Relaxed structures from a DFT study of the recoil ejection of Cl from the surface of Si(100)-(2×1), with one H on each dimer atom, then modified (H replaced by Cl: 1.7 per nm²)

They can include metastable forms, forms that only their symmetry keeps from distorting, and reference structures, such as a clean host or a free molecule. Many lattices were held, and may come from another functional. Learned potentials proposed many of the starting structures, and made any amorphous part.

A slab (2 Cl, 22 H and 56 Si atoms), relaxed in r2SCAN with the first 32 atoms held:
80
Lattice="10.8715 0 0 0 10.8715 0 0 0 24.9" pbc="T T F"
H 0.806 0.806 2.005
H 6.239 0.804 2
H 1.912 1.912 2.005
H 7.35 1.914 2
H 3.524 3.524 2.005
H 8.957 3.522 2
H 4.63 4.63 2.005
H 10.068 4.632 2
H 0.804 6.239 2
H 6.242 6.242 2.005
H 7.348 7.348 2.005
H 1.914 7.35 2
H 3.522 8.957 2
H 8.959 8.959 2.005
H 4.632 10.068 2
H 10.066 10.066 2.005
Si 0 0 2.928
Si 5.436 0 2.928
Si 2.718 2.718 2.928
Si 8.154 2.718 2.928
Si 0 5.436 2.928
Si 5.436 5.436 2.928
Si 2.718 8.154 2.928
Si 8.154 8.154 2.928
Si 4.077 1.359 4.287
Si 9.513 1.359 4.287
Si 1.359 4.077 4.287
Si 6.795 4.077 4.287
Si 4.077 6.795 4.287
Si 9.513 6.795 4.287
Si 1.359 9.513 4.287
Si 6.795 9.513 4.287
Si 8.128 0.025 5.643
Si 5.458 2.696 5.644
Si 10.849 2.74 5.643
Si 8.177 5.415 5.643
Si 2.696 5.458 5.644
Si 0.025 8.128 5.643
Si 5.414 8.177 5.643
Si 2.74 10.849 5.643
Si 1.359 1.359 6.919
Si 4.077 4.077 6.92
Si 6.795 6.795 6.919
Si 9.513 9.512 6.91
Si 6.793 1.361 7.085
Si 9.512 4.077 7.079
Si 1.361 6.793 7.084
Si 4.077 9.512 7.079
Si 2.718 2.717 8.235
Si 5.437 5.436 8.236
Si 8.158 8.158 8.231
Si 10.867 10.867 8.231
Si 5.428 0.004 8.482
Si 8.149 2.726 8.481
Si 0.005 5.427 8.482
Si 2.727 8.148 8.481
Si 9.591 1.296 9.716
Si 3.996 1.436 9.73
Si 1.437 3.995 9.73
Si 6.717 4.157 9.731
Si 4.158 6.716 9.73
Si 9.435 6.856 9.716
Si 6.857 9.434 9.715
Si 1.297 9.59 9.716
Si 3.226 4.927 10.949
Si 10.369 8.655 10.907
Si 8.657 10.367 10.906
Si 2.208 0.504 10.953
Si 0.506 2.206 10.952
Si 4.93 3.223 10.951
Si 7.649 5.944 10.953
Si 5.946 7.646 10.951
H 2.586 0.115 12.341
H 0.118 2.584 12.34
H 5.308 2.843 12.342
H 2.846 5.306 12.34
H 8.037 5.565 12.341
H 5.569 8.034 12.34
Cl 8.153 0 12.855
Cl 0.004 8.149 12.855
